Relaxed point defects in Ge4SeS3 (P-1)

Each is one defect in a periodic cell, named by the atoms that it adds and removes. Nearby atoms may have rearranged, and its site needn't be the most stable one. Unless it was free, the lattice is the bulk crystal's, which may come from another functional.

One S vacancy (Ge32S23Se8, charge +2), loosely relaxed in r2SCAN+rVV10:
63
Lattice="-11.5448 -0.063 -0.0002 -3.5137 2.8246 -10.6598 -3.4232 -11.3331 -0.0014" pbc="T T T"
Ge -6.867 -7.391 -9.502
Ge -12.602 -7.407 -9.413
Ge -13.775 -1.795 -9.409
Ge -8.064 -1.737 -9.427
Ge -5.688 1.045 -9.366
Ge -16.041 -4.641 -9.304
Ge -10.285 -4.597 -9.307
Ge -11.442 1.03 -9.296
S -9.213 -7.844 -9.096
S -6.884 -4.995 -9.087
S -10.425 -2.199 -9.051
S -4.622 -2.185 -9.051
S -8.078 0.664 -9.056
S -14.969 -7.887 -9.041
S -12.659 -5.008 -9.042
S -13.822 0.627 -9.02
S -15.543 -5.079 -6.99
S -9.749 -5.048 -6.982
S -10.93 0.614 -6.973
S -5.175 0.632 -7.004
Se -12.091 -7.851 -6.906
Se -6.307 -7.86 -6.911
Se -13.324 -2.197 -6.908
Se -7.549 -2.169 -6.925
Ge -15.349 -7.475 -6.683
Ge -9.611 -7.453 -6.735
Ge -13.168 -4.702 -6.677
Ge -7.389 -4.664 -6.711
Ge -10.828 -1.793 -6.677
Ge -5.051 -1.762 -6.675
Ge -2.804 0.919 -6.661
Ge -8.547 0.951 -6.682
Ge -7.37 -6.996 -4.62
Ge -13.317 -6.912 -4.117
Ge -8.802 -1.149 -4.097
Ge -15.661 -9.602 -3.974
Ge -9.935 -9.445 -3.963
Ge -11.124 -3.874 -4.007
Ge -3.085 -1.107 -3.955
Ge -5.38 -3.849 -3.916
S -13.275 -9.315 -3.693
Se -10.82 -6.381 -3.71
S -8.736 -3.553 -3.711
Se -12.114 -0.781 -3.721
Se -6.344 -0.634 -3.735
S -7.558 -9.167 -3.637
Se -5.14 -6.354 -3.588
S -3.012 -3.505 -3.615
S -4.584 -9.269 -1.557
S -10.551 -9.119 -1.56
S -13.679 -6.494 -1.635
S -11.634 -3.579 -1.61
S -5.976 -3.39 -1.561
S -9.227 -0.905 -1.625
S -3.476 -0.664 -1.577
Ge -12.827 -9.755 -1.332
Ge -6.984 -9.602 -1.253
Ge -2.435 -3.971 -1.286
Ge -8.365 -3.41 -1.337
Ge -11.077 -6.784 -1.189
Ge -11.652 -1.204 -1.237
Ge -5.857 -0.997 -1.23
Ge -4.571 -6.915 -1.098

One S vacancy (Ge32S23Se8, charge -2), loosely relaxed in r2SCAN+rVV10:
63
Lattice="-11.5448 -0.063 -0.0002 -3.5137 2.8246 -10.6598 -3.4232 -11.3331 -0.0014" pbc="T T T"
Ge -12.586 -7.416 -9.535
Ge -6.8 -7.434 -9.382
Ge -16.047 -4.656 -9.365
Ge -10.243 -4.668 -9.432
Ge -13.761 -1.798 -9.439
Ge -7.985 -1.735 -9.441
Ge -11.455 1.065 -9.405
Ge -5.655 1.084 -9.343
S -15.034 -7.877 -9.08
S -12.624 -5.027 -9.096
S -10.349 -2.196 -9.112
S -4.587 -2.175 -9.052
S -13.834 0.626 -9.078
S -9.173 -7.866 -9.004
S -6.867 -5.011 -9.017
S -8.031 0.664 -9.039
Se -12.137 -7.826 -6.992
S -15.483 -5.098 -7.011
S -9.741 -5.06 -7.01
S -10.94 0.624 -7.046
S -5.13 0.627 -6.978
Se -6.363 -7.821 -6.882
Se -13.261 -2.203 -6.944
Se -7.502 -2.183 -6.937
Ge -15.394 -7.503 -6.704
Ge -13.111 -4.742 -6.713
Ge -10.766 -1.767 -6.749
Ge -5.009 -1.769 -6.663
Ge -2.76 0.99 -6.703
Ge -9.642 -7.457 -6.617
Ge -7.374 -4.719 -6.646
Ge -8.573 1.015 -6.647
Ge -11.033 -3.867 -3.983
Ge -5.203 -3.892 -4.004
Ge -8.804 -1.084 -3.996
Ge -10.036 -9.306 -3.935
Ge -13.619 -6.673 -3.942
Ge -3.09 -1.006 -3.904
Ge -4.397 -9.361 -3.809
Se -5.075 -6.345 -3.755
Se -6.353 -0.604 -3.762
S -13.542 -9.08 -3.664
Se -10.972 -6.377 -3.739
S -8.659 -3.51 -3.703
Se -12.17 -0.644 -3.696
Ge -7.656 -8.391 -3.631
S -2.863 -3.397 -3.647
S -8.094 -6.626 -1.843
S -5.772 -3.541 -1.65
S -10.631 -9.159 -1.606
S -11.522 -3.532 -1.608
S -9.307 -0.634 -1.629
S -3.535 -0.599 -1.588
S -4.73 -9.098 -1.456
S -13.83 -6.316 -1.549
Ge -8.11 -4.174 -1.441
Ge -13 -9.539 -1.327
Ge -7.169 -9.467 -1.324
Ge -10.455 -6.788 -1.281
Ge -4.73 -6.666 -1.302
Ge -2.361 -3.855 -1.287
Ge -11.634 -1.124 -1.253
Ge -5.892 -1.096 -1.32

One S vacancy (Ge32S23Se8, charge -1, atomic moments summing to 0.6 μB), loosely relaxed in r2SCAN+rVV10:
63
Lattice="-11.5448 -0.063 -0.0002 -3.5137 2.8246 -10.6598 -3.4232 -11.3331 -0.0014" pbc="T T T"
Ge -12.58 -7.44 -9.459
Ge -6.823 -7.416 -9.387
Ge -16.056 -4.65 -9.362
Ge -10.262 -4.637 -9.41
Ge -13.774 -1.807 -9.448
Ge -7.992 -1.738 -9.435
Ge -11.432 1.055 -9.413
Ge -5.653 1.075 -9.346
S -14.994 -7.88 -9.089
S -12.643 -5.038 -9.084
S -10.362 -2.187 -9.11
S -4.6 -2.173 -9.06
S -13.818 0.619 -9.109
S -9.182 -7.868 -8.995
S -6.886 -4.996 -9.025
S -8.034 0.667 -9.048
S -10.932 0.618 -7.05
Se -12.131 -7.83 -6.952
S -15.504 -5.097 -7.008
S -9.761 -5.05 -7.012
Se -13.274 -2.201 -6.953
S -5.116 0.629 -6.995
Se -6.35 -7.829 -6.905
Se -7.509 -2.171 -6.939
Ge -15.393 -7.497 -6.705
Ge -13.132 -4.73 -6.709
Ge -7.386 -4.704 -6.66
Ge -10.777 -1.775 -6.746
Ge -5.011 -1.767 -6.668
Ge -8.572 0.992 -6.672
Ge -2.74 0.977 -6.742
Ge -9.637 -7.436 -6.625
Ge -9.983 -9.233 -4.017
Ge -13.58 -6.706 -3.971
Ge -5.282 -3.917 -4.02
Ge -11.068 -3.844 -4.002
Ge -8.793 -1.077 -4.025
Ge -3.077 -1.031 -3.948
Ge -15.88 -9.488 -3.807
Se -5.225 -6.416 -3.753
Se -6.322 -0.56 -3.79
S -13.498 -9.119 -3.699
Se -10.993 -6.365 -3.735
S -8.684 -3.508 -3.724
S -2.919 -3.429 -3.671
Se -12.138 -0.694 -3.717
Ge -7.622 -8.272 -3.352
S -10.56 -9.151 -1.665
S -8.168 -6.541 -1.7
S -5.811 -3.512 -1.671
S -13.888 -6.333 -1.591
S -11.556 -3.549 -1.623
S -9.277 -0.659 -1.647
S -3.51 -0.594 -1.613
Ge -12.919 -9.576 -1.354
S -4.61 -9.152 -1.433
Ge -8.16 -4.059 -1.432
Ge -4.735 -6.695 -1.295
Ge -2.406 -3.861 -1.313
Ge -11.623 -1.145 -1.254
Ge -5.891 -1.061 -1.337
Ge -6.986 -9.515 -1.166
Ge -10.527 -6.782 -1.249

One Se vacancy (Ge32S24Se7, charge +2), relaxed in r2SCAN+rVV10:
63
Lattice="-11.5448 -0.063 -0.0002 -3.5137 2.8246 -10.6598 -3.4232 -11.3331 -0.0014" pbc="T T T"
Ge -7.095 -7.217 -10.043
Ge -12.695 -7.352 -9.52
Ge -13.836 -1.762 -9.517
Ge -16.037 -4.724 -9.364
Ge -10.33 -4.553 -9.413
Ge -7.998 -1.747 -9.403
Ge -11.401 1.011 -9.39
Ge -5.592 1.051 -9.314
S -15.058 -7.9 -9.083
S -6.88 -5.005 -9.07
S -12.723 -4.941 -9.062
S -10.394 -2.157 -9.075
S -4.62 -2.246 -9.063
S -13.805 0.678 -9.082
S -9.211 -7.88 -9.005
S -7.978 0.658 -9.012
S -15.462 -5.197 -6.964
S -9.822 -4.995 -7.027
Se -13.334 -2.044 -6.955
S -10.876 0.602 -7.004
Se -12.257 -7.795 -6.948
Se -7.537 -2.227 -6.91
S -5.007 0.518 -6.948
Ge -15.058 -7.543 -6.717
Ge -13.159 -4.65 -6.678
Ge -7.444 -4.749 -6.692
Ge -5.024 -1.888 -6.675
Ge -10.783 -1.782 -6.697
Ge -2.645 0.651 -6.719
Ge -8.536 0.981 -6.668
Ge -9.697 -7.332 -6.64
Ge -9.881 -9.56 -3.953
Ge -11.083 -3.882 -3.96
Ge -5.33 -3.859 -3.972
Ge -8.817 -1.155 -3.985
Ge -15.665 -9.595 -3.949
Ge -13.481 -6.798 -3.93
Ge -7.723 -6.785 -3.893
Ge -3.083 -1.073 -3.924
S -13.321 -9.205 -3.657
Se -10.981 -6.411 -3.729
Se -5.221 -6.398 -3.741
S -8.708 -3.555 -3.664
S -2.962 -3.466 -3.654
Se -12.111 -0.759 -3.716
Se -6.324 -0.741 -3.712
S -7.525 -9.181 -3.612
S -10.422 -9.24 -1.569
S -13.91 -6.373 -1.596
S -11.584 -3.581 -1.572
S -5.819 -3.561 -1.591
S -9.247 -0.735 -1.604
S -3.49 -0.69 -1.57
S -4.676 -9.153 -1.498
S -8.131 -6.378 -1.544
Ge -12.79 -9.669 -1.332
Ge -7.096 -9.621 -1.266
Ge -8.21 -3.946 -1.293
Ge -2.444 -3.891 -1.291
Ge -11.613 -1.19 -1.257
Ge -10.509 -6.82 -1.228
Ge -4.742 -6.68 -1.244
Ge -5.865 -1.164 -1.227

One Se vacancy (Ge32S24Se7, charge -2), loosely relaxed in r2SCAN+rVV10:
63
Lattice="-11.5448 -0.063 -0.0002 -3.5137 2.8246 -10.6598 -3.4232 -11.3331 -0.0014" pbc="T T T"
Ge -6.682 -7.458 -9.357
Ge -13.709 -1.779 -9.444
Ge -7.896 -1.839 -9.358
Ge -11.451 1.102 -9.357
Ge -10.282 -4.698 -9.326
Ge -15.972 -4.577 -9.275
Ge -5.584 1.044 -9.304
Ge -12.801 -7.471 -9.243
S -6.845 -4.984 -9.216
S -9.103 -7.853 -9.101
S -4.559 -2.057 -9.139
S -12.704 -5.089 -8.973
S -10.289 -2.27 -9.042
S -13.764 0.581 -9.029
S -7.975 0.587 -9.041
S -15.163 -7.937 -8.771
Ge -5.541 -7.668 -7.036
S -9.679 -5.118 -7.022
S -15.638 -4.789 -6.955
S -10.859 0.56 -7.011
S -5.112 0.699 -6.991
Se -12.041 -7.909 -6.851
Ge -7.232 -4.91 -6.877
Se -7.384 -2.316 -6.899
Se -13.217 -2.173 -6.945
Ge -9.496 -7.509 -6.782
Ge -10.726 -1.814 -6.687
Ge -4.891 -1.784 -6.743
Ge -8.492 0.906 -6.685
Ge -2.716 1.153 -6.676
Ge -13.318 -4.677 -6.603
Ge -3.008 -1.079 -4.151
Ge -15.656 -9.574 -4.082
Ge -13.451 -6.84 -4.023
Ge -5.26 -3.854 -4.025
Ge -9.966 -9.487 -3.919
Ge -7.708 -6.706 -3.921
Ge -11.085 -3.862 -3.934
Ge -8.862 -1.091 -3.938
Se -5.189 -6.365 -3.755
S -13.291 -9.236 -3.663
S -7.576 -9.109 -3.693
Se -10.954 -6.396 -3.733
S -2.896 -3.52 -3.695
Se -12.083 -0.748 -3.739
Se -6.372 -0.673 -3.724
S -8.714 -3.495 -3.628
S -4.663 -9.184 -1.697
S -3.478 -0.658 -1.705
S -13.866 -6.418 -1.638
S -8.106 -6.345 -1.558
S -11.574 -3.582 -1.581
S -5.786 -3.519 -1.636
S -9.288 -0.692 -1.557
S -10.415 -9.202 -1.542
Ge -7.029 -9.606 -1.353
Ge -4.698 -6.793 -1.271
Ge -8.162 -3.921 -1.277
Ge -2.418 -3.944 -1.32
Ge -5.822 -1.109 -1.255
Ge -12.858 -9.621 -1.243
Ge -10.497 -6.797 -1.213
Ge -11.663 -1.115 -1.182

One Se vacancy (Ge32S24Se7, charge +1, atomic moments summing to 0.5 μB), loosely relaxed in r2SCAN+rVV10:
63
Lattice="-11.5448 -0.063 -0.0002 -3.5137 2.8246 -10.6598 -3.4232 -11.3331 -0.0014" pbc="T T T"
Ge -7.071 -7.224 -10.027
Ge -12.612 -7.422 -9.402
Ge -16.062 -4.685 -9.352
Ge -10.317 -4.586 -9.354
Ge -13.785 -1.815 -9.402
Ge -7.985 -1.773 -9.384
Ge -11.404 1.004 -9.38
Ge -5.625 1.067 -9.334
S -14.995 -7.92 -9.09
S -9.214 -7.859 -9.066
S -6.914 -4.989 -9.099
S -10.384 -2.182 -9.051
S -13.791 0.641 -9.071
S -12.71 -5.02 -9.041
S -4.598 -2.198 -9.038
S -8.008 0.63 -9.018
S -15.61 -5.201 -6.995
S -9.816 -5.022 -6.99
S -10.899 0.6 -6.995
S -5.029 0.68 -6.982
Se -12.142 -7.842 -6.893
Se -13.315 -2.18 -6.912
Se -7.486 -2.214 -6.897
Ge -15.604 -7.647 -6.801
Ge -2.663 1.191 -6.78
Ge -9.629 -7.394 -6.674
Ge -13.244 -4.752 -6.67
Ge -7.434 -4.749 -6.716
Ge -10.803 -1.805 -6.678
Ge -4.968 -1.751 -6.662
Ge -8.536 0.965 -6.665
Ge -9.876 -9.553 -3.965
Ge -13.466 -6.816 -3.995
Ge -11.076 -3.901 -3.977
Ge -5.317 -3.859 -3.98
Ge -8.816 -1.159 -4.005
Ge -3.073 -1.057 -3.97
Ge -15.621 -9.604 -3.919
Ge -7.707 -6.778 -3.915
S -13.283 -9.216 -3.66
Se -10.975 -6.422 -3.722
Se -5.208 -6.405 -3.73
S -8.704 -3.556 -3.663
S -2.958 -3.459 -3.67
Se -12.102 -0.769 -3.726
Se -6.324 -0.739 -3.73
S -7.513 -9.173 -3.622
S -10.41 -9.239 -1.581
S -13.9 -6.372 -1.622
S -8.122 -6.38 -1.551
S -11.582 -3.577 -1.595
S -5.816 -3.552 -1.605
S -9.239 -0.747 -1.613
S -3.493 -0.681 -1.585
S -4.646 -9.171 -1.478
Ge -12.766 -9.681 -1.323
Ge -7.094 -9.622 -1.257
Ge -8.205 -3.957 -1.287
Ge -2.439 -3.898 -1.304
Ge -11.601 -1.197 -1.255
Ge -10.496 -6.822 -1.209
Ge -4.714 -6.688 -1.226
Ge -5.865 -1.152 -1.232

One Se vacancy (Ge32S24Se7, charge -1, atomic moments summing to 0.6 μB), loosely relaxed in r2SCAN+rVV10:
63
Lattice="-11.5448 -0.063 -0.0002 -3.5137 2.8246 -10.6598 -3.4232 -11.3331 -0.0014" pbc="T T T"
Ge -6.685 -7.352 -9.451
Ge -13.733 -1.804 -9.413
Ge -7.928 -1.789 -9.366
Ge -11.396 1.024 -9.379
Ge -12.709 -7.46 -9.301
Ge -10.312 -4.652 -9.346
Ge -16.019 -4.601 -9.326
Ge -5.52 1.04 -9.256
S -6.913 -4.947 -9.24
S -4.578 -2.105 -9.098
S -15.073 -7.971 -8.956
S -9.04 -7.868 -9.011
S -12.723 -5.072 -9.001
S -10.33 -2.236 -9.041
S -13.738 0.593 -9.024
S -7.932 0.62 -9
Ge -5.319 -7.652 -7.241
S -9.738 -5.077 -7.024
S -15.686 -5.013 -7.005
S -10.87 0.572 -7.009
Se -12.072 -7.884 -6.872
Ge -7.31 -4.836 -6.886
Se -7.42 -2.284 -6.901
Se -13.277 -2.202 -6.924
S -5.008 0.659 -6.936
Ge -9.547 -7.453 -6.697
Ge -10.763 -1.819 -6.675
Ge -4.901 -1.793 -6.703
Ge -8.501 0.927 -6.653
Ge -2.57 1.095 -6.656
Ge -13.351 -4.748 -6.642
Ge -15.658 -9.563 -4.043
Ge -13.463 -6.823 -4.012
Ge -5.299 -3.838 -4.007
Ge -3.042 -1.079 -4.012
Ge -9.94 -9.5 -3.94
Ge -7.721 -6.716 -3.92
Ge -11.092 -3.862 -3.935
Ge -8.853 -1.107 -3.946
Se -5.204 -6.359 -3.79
S -13.296 -9.223 -3.655
S -7.562 -9.119 -3.68
Se -10.966 -6.395 -3.727
S -2.934 -3.486 -3.666
Se -12.097 -0.743 -3.717
Se -6.358 -0.687 -3.721
S -8.718 -3.51 -3.639
S -4.664 -9.171 -1.678
S -10.407 -9.207 -1.564
S -13.881 -6.396 -1.637
S -8.111 -6.352 -1.553
S -11.574 -3.576 -1.572
S -5.805 -3.527 -1.621
S -9.27 -0.703 -1.573
S -3.482 -0.667 -1.63
Ge -12.823 -9.627 -1.258
Ge -7.029 -9.589 -1.339
Ge -4.715 -6.773 -1.296
Ge -8.185 -3.925 -1.282
Ge -2.419 -3.929 -1.292
Ge -10.495 -6.803 -1.22
Ge -11.639 -1.121 -1.192
Ge -5.85 -1.121 -1.245

One Ge vacancy (Ge31S24Se8, charge -2), loosely relaxed in r2SCAN+rVV10:
63
Lattice="-11.5448 -0.063 -0.0002 -3.5137 2.8246 -10.6598 -3.4232 -11.3331 -0.0014" pbc="T T T"
Ge -6.891 -7.301 -9.551
Ge -12.611 -7.493 -9.405
Ge -16.115 -4.648 -9.421
Ge -13.793 -1.823 -9.374
Ge -5.696 1.174 -9.374
Ge -7.941 -1.797 -9.28
Ge -11.421 0.978 -9.329
S -6.904 -4.972 -9.196
Ge -10.234 -4.682 -9.222
S -14.989 -7.943 -9.087
S -9.267 -7.749 -9.096
S -12.678 -5.079 -9.131
S -10.346 -2.223 -9.089
S -4.621 -2.153 -9.059
S -8.055 0.666 -9.083
S -13.807 0.584 -9.04
S -15.566 -5.1 -7.061
Se -6.398 -7.737 -7.024
S -10.888 0.536 -6.989
S -5.185 0.726 -7.026
Se -12.167 -7.89 -6.937
S -9.921 -4.954 -6.933
Se -13.261 -2.271 -6.926
Se -7.542 -2.207 -6.869
Ge -13.131 -4.813 -6.768
Ge -15.46 -7.456 -6.727
Ge -9.693 -7.258 -6.671
Ge -10.741 -1.886 -6.737
Ge -5.143 -1.703 -6.68
Ge -8.505 0.874 -6.713
Ge -2.839 1.096 -6.7
Ge -8.819 -1.164 -4.052
Ge -15.722 -9.535 -3.969
Ge -9.898 -9.515 -3.998
Ge -13.476 -6.783 -3.987
Ge -7.625 -6.753 -3.985
Ge -11.056 -3.889 -4.027
Ge -5.306 -3.9 -4.001
Ge -3.092 -1.105 -3.979
S -13.356 -9.18 -3.671
S -7.535 -9.158 -3.655
Se -10.96 -6.401 -3.749
S -8.7 -3.536 -3.663
Se -12.147 -0.734 -3.745
Se -6.343 -0.707 -3.734
Se -5.152 -6.386 -3.629
S -2.945 -3.498 -3.646
S -10.432 -9.216 -1.628
S -4.641 -9.246 -1.578
S -13.799 -6.388 -1.592
S -8.091 -6.373 -1.607
S -11.572 -3.566 -1.635
S -5.816 -3.546 -1.622
S -9.281 -0.705 -1.649
S -3.514 -0.698 -1.589
Ge -12.81 -9.645 -1.313
Ge -7.028 -9.617 -1.26
Ge -8.192 -3.968 -1.294
Ge -2.397 -3.923 -1.276
Ge -11.638 -1.161 -1.255
Ge -10.465 -6.807 -1.229
Ge -5.887 -1.155 -1.234
Ge -4.551 -6.872 -0.936

One interstitial S atom (Ge32S25Se8, charge -2), loosely relaxed in r2SCAN+rVV10:
65
Lattice="-11.5448 -0.063 -0.0002 -3.5137 2.8246 -10.6598 -3.4232 -11.3331 -0.0014" pbc="T T T"
Ge -6.772 -7.351 -9.591
Ge -12.531 -7.509 -9.362
Ge -16.002 -4.619 -9.407
Ge -13.873 -1.733 -9.395
Ge -8.021 -1.738 -9.359
Ge -10.237 -4.644 -9.321
Ge -11.44 0.993 -9.296
Ge -5.731 1.156 -9.3
S -12.615 -5.074 -9.054
S -14.917 -7.96 -9.022
S -9.334 -7.797 -9.035
S -6.86 -4.951 -9.021
S -10.383 -2.226 -9.012
S -4.682 -2.012 -9.021
S -13.852 0.639 -8.992
S -8.103 0.663 -8.963
S -15.484 -5.106 -6.955
S -9.729 -5.047 -6.956
Se -12.152 -7.825 -6.877
Se -6.327 -7.776 -6.939
Se -13.324 -2.218 -6.919
Se -7.534 -2.157 -6.877
S -10.983 0.569 -6.932
S -5.21 0.735 -6.918
Ge -15.373 -7.503 -6.678
Ge -9.62 -7.457 -6.696
Ge -13.15 -4.741 -6.665
Ge -7.346 -4.696 -6.668
Ge -5.039 -1.678 -6.677
Ge -10.837 -1.825 -6.641
Ge -8.64 0.994 -6.575
Ge -2.822 1.082 -6.604
Ge -9.842 -9.631 -3.977
S -13.682 -8.828 -4.012
Ge -7.71 -6.797 -3.987
Ge -5.364 -3.779 -3.958
Ge -15.926 -9.444 -3.917
Ge -13.591 -6.493 -3.929
Ge -11.055 -4.005 -3.929
Ge -3.043 -0.948 -3.884
Ge -8.811 -1.245 -3.805
S -7.482 -9.205 -3.747
Se -5.219 -6.328 -3.732
S -8.671 -3.735 -3.656
S -3.003 -3.343 -3.667
Se -6.284 -0.831 -3.715
Se -11.031 -6.5 -3.619
Se -12.074 -0.646 -3.626
Ge -12.321 -10.125 -2.334
S -10.056 -9.383 -1.567
S -4.789 -9.074 -1.551
S -8.048 -6.506 -1.578
S -14.023 -6.182 -1.57
S -11.675 -3.604 -1.582
S -5.828 -3.557 -1.565
S -3.51 -0.603 -1.526
S -9.144 -1.223 -1.407
Ge -7.173 -9.479 -1.336
Ge -8.236 -4.016 -1.294
Ge -2.557 -3.764 -1.317
Ge -4.832 -6.674 -1.224
Ge -11.522 -1.238 -1.16
Ge -5.859 -1.127 -1.198
Ge -10.385 -7.045 -1.141
S -13.305 -9.094 -0.676

One interstitial S atom (Ge32S25Se8, charge -1, atomic moments summing to 0.6 μB), loosely relaxed in r2SCAN+rVV10:
65
Lattice="-11.5448 -0.063 -0.0002 -3.5137 2.8246 -10.6598 -3.4232 -11.3331 -0.0014" pbc="T T T"
Ge -6.798 -7.35 -9.5
Ge -13.884 -1.73 -9.394
Ge -8.025 -1.742 -9.375
Ge -12.538 -7.517 -9.343
Ge -15.986 -4.589 -9.286
Ge -10.252 -4.647 -9.321
Ge -11.431 0.993 -9.292
Ge -5.736 1.175 -9.306
S -14.919 -7.963 -8.991
S -9.356 -7.778 -9.029
S -12.631 -5.086 -9.044
S -6.863 -4.945 -8.955
S -10.394 -2.22 -9.044
S -4.694 -1.992 -9.006
S -13.842 0.649 -9.014
S -8.102 0.666 -8.994
Se -12.155 -7.832 -6.86
Se -6.319 -7.783 -6.892
S -15.486 -5.13 -6.871
S -9.765 -5.029 -6.948
Se -13.322 -2.229 -6.928
Se -7.55 -2.137 -6.872
S -10.972 0.552 -6.941
S -5.21 0.749 -6.919
Ge -9.636 -7.438 -6.688
Ge -13.144 -4.745 -6.654
Ge -10.832 -1.845 -6.678
Ge -5.05 -1.66 -6.662
Ge -15.366 -7.532 -6.638
Ge -7.39 -4.673 -6.626
Ge -8.625 0.978 -6.605
Ge -2.819 1.065 -6.624
Ge -9.784 -9.629 -4.093
Ge -7.695 -6.796 -4.006
Ge -5.355 -3.8 -3.986
Ge -8.785 -1.325 -3.985
Ge -15.866 -9.487 -3.916
S -13.532 -9.004 -3.936
Ge -13.543 -6.604 -3.939
Ge -11.089 -3.973 -3.937
Ge -3.079 -0.978 -3.922
S -7.45 -9.209 -3.754
Se -5.221 -6.334 -3.717
S -8.685 -3.713 -3.676
S -2.995 -3.369 -3.686
Se -6.291 -0.822 -3.735
Se -12.115 -0.667 -3.661
Se -11.024 -6.467 -3.622
Ge -12.326 -10.071 -2.109
S -10.089 -9.357 -1.652
S -4.772 -9.098 -1.558
S -8.082 -6.46 -1.579
S -14.003 -6.191 -1.6
S -11.664 -3.566 -1.584
S -5.829 -3.56 -1.583
S -9.174 -1.076 -1.551
S -3.518 -0.62 -1.548
Ge -7.143 -9.511 -1.351
Ge -8.215 -4.019 -1.294
Ge -2.55 -3.77 -1.337
Ge -4.806 -6.68 -1.224
Ge -11.579 -1.192 -1.189
Ge -5.866 -1.137 -1.196
Ge -10.42 -6.997 -1.138
S -13.333 -9.012 -0.551

One interstitial Se atom (Ge32S24Se9, charge -2), loosely relaxed in r2SCAN+rVV10:
65
Lattice="-11.5448 -0.063 -0.0002 -3.5137 2.8246 -10.6598 -3.4232 -11.3331 -0.0014" pbc="T T T"
Se -15.531 -5.26 -9.919
Ge -6.849 -7.128 -9.503
Ge -13.923 -1.742 -9.479
Ge -12.437 -7.582 -9.42
Ge -8.014 -1.782 -9.442
Ge -5.628 1.126 -9.356
Ge -10.098 -4.772 -9.294
Ge -11.303 0.826 -9.323
S -4.759 -1.671 -9.201
S -14.787 -8.152 -9.081
S -9.21 -7.704 -9.094
S -12.486 -5.175 -9.103
S -10.365 -2.311 -9.127
S -13.741 0.629 -9.071
S -8.037 0.659 -9.085
S -7.252 -4.797 -9.046
Ge -5.004 -4.074 -8.202
Se -6.234 -7.721 -7.035
Se -13.352 -2.332 -7.021
S -10.867 0.423 -6.977
S -5.207 0.876 -6.989
Se -12.05 -7.909 -6.925
S -9.823 -5.033 -6.886
Se -7.606 -2.047 -6.913
Ge -10.832 -1.972 -6.775
Ge -5.079 -1.623 -6.801
Ge -15.228 -7.813 -6.726
Ge -9.556 -7.448 -6.69
Ge -12.9 -4.861 -6.746
Ge -8.503 0.875 -6.692
Ge -2.815 1.114 -6.733
S -15.142 -5.479 -6.594
Ge -7.47 -4.577 -6.629
Ge -11.067 -3.964 -4.057
Ge -5.235 -3.898 -4.062
Ge -15.699 -9.556 -4.002
Ge -9.919 -9.548 -4.02
Ge -13.488 -6.775 -3.973
Ge -7.657 -6.786 -3.966
Ge -8.83 -1.22 -3.985
Ge -3.043 -1.078 -4.008
S -13.356 -9.186 -3.762
Se -10.975 -6.448 -3.776
Se -5.132 -6.412 -3.755
Se -6.331 -0.749 -3.774
S -7.541 -9.192 -3.699
S -8.674 -3.632 -3.744
S -2.895 -3.472 -3.708
Se -12.099 -0.748 -3.739
S -10.45 -9.26 -1.686
S -11.573 -3.598 -1.657
S -5.78 -3.561 -1.681
S -4.664 -9.161 -1.602
S -7.983 -6.438 -1.629
S -13.912 -6.342 -1.614
S -9.191 -0.897 -1.642
S -3.485 -0.679 -1.636
Ge -8.153 -4.052 -1.359
Ge -12.86 -9.694 -1.347
Ge -7.044 -9.594 -1.322
Ge -4.754 -6.733 -1.271
Ge -2.434 -3.894 -1.345
Ge -11.551 -1.223 -1.261
Ge -5.85 -1.157 -1.282
Ge -10.533 -6.848 -1.173

One interstitial Se atom (Ge32S24Se9, charge -1, atomic moments summing to 0.7 μB), loosely relaxed in r2SCAN+rVV10:
65
Lattice="-11.5448 -0.063 -0.0002 -3.5137 2.8246 -10.6598 -3.4232 -11.3331 -0.0014" pbc="T T T"
Se -15.534 -5.317 -9.842
Ge -6.86 -7.162 -9.52
Ge -13.916 -1.763 -9.464
Ge -8.025 -1.764 -9.459
Ge -12.437 -7.592 -9.402
Ge -5.637 1.121 -9.358
Ge -10.13 -4.741 -9.316
Ge -11.327 0.826 -9.327
S -4.752 -1.729 -9.151
S -14.787 -8.151 -9.051
S -9.211 -7.742 -9.095
S -12.571 -5.173 -9.123
S -7.306 -4.826 -9.096
S -10.377 -2.304 -9.135
S -13.751 0.617 -9.069
S -8.043 0.667 -9.089
Ge -5.089 -4.064 -8.188
Se -6.228 -7.722 -7.041
Se -13.342 -2.334 -7.008
S -10.87 0.425 -6.982
S -5.195 0.87 -6.981
Se -12.043 -7.903 -6.912
S -9.845 -5.024 -6.915
Se -7.623 -2.04 -6.922
Ge -10.829 -1.965 -6.771
Ge -15.23 -7.794 -6.705
Ge -9.553 -7.436 -6.696
Ge -12.892 -4.854 -6.741
Ge -5.104 -1.567 -6.736
Ge -8.511 0.875 -6.696
Ge -2.792 1.111 -6.729
S -15.146 -5.452 -6.629
Ge -7.484 -4.57 -6.649
Ge -5.232 -3.9 -4.055
Ge -15.715 -9.561 -3.993
Ge -9.885 -9.559 -4.049
Ge -13.458 -6.769 -3.96
Ge -7.632 -6.807 -4
Ge -11.068 -3.931 -4.033
Ge -8.825 -1.194 -4.015
Ge -3.045 -1.1 -3.997
S -13.351 -9.195 -3.761
Se -10.95 -6.426 -3.759
Se -5.122 -6.415 -3.755
Se -6.328 -0.755 -3.781
S -7.513 -9.206 -3.705
S -8.679 -3.593 -3.729
S -2.889 -3.493 -3.687
Se -12.106 -0.751 -3.74
S -10.405 -9.264 -1.71
S -5.781 -3.569 -1.675
S -4.647 -9.181 -1.598
S -13.886 -6.374 -1.598
S -7.992 -6.43 -1.65
S -11.566 -3.586 -1.635
S -9.218 -0.8 -1.649
S -3.488 -0.694 -1.627
Ge -12.801 -9.68 -1.421
Ge -8.151 -4.035 -1.35
Ge -7.034 -9.611 -1.323
Ge -4.729 -6.755 -1.272
Ge -2.422 -3.91 -1.323
Ge -11.585 -1.202 -1.259
Ge -5.854 -1.165 -1.28
Ge -10.446 -6.844 -1.225
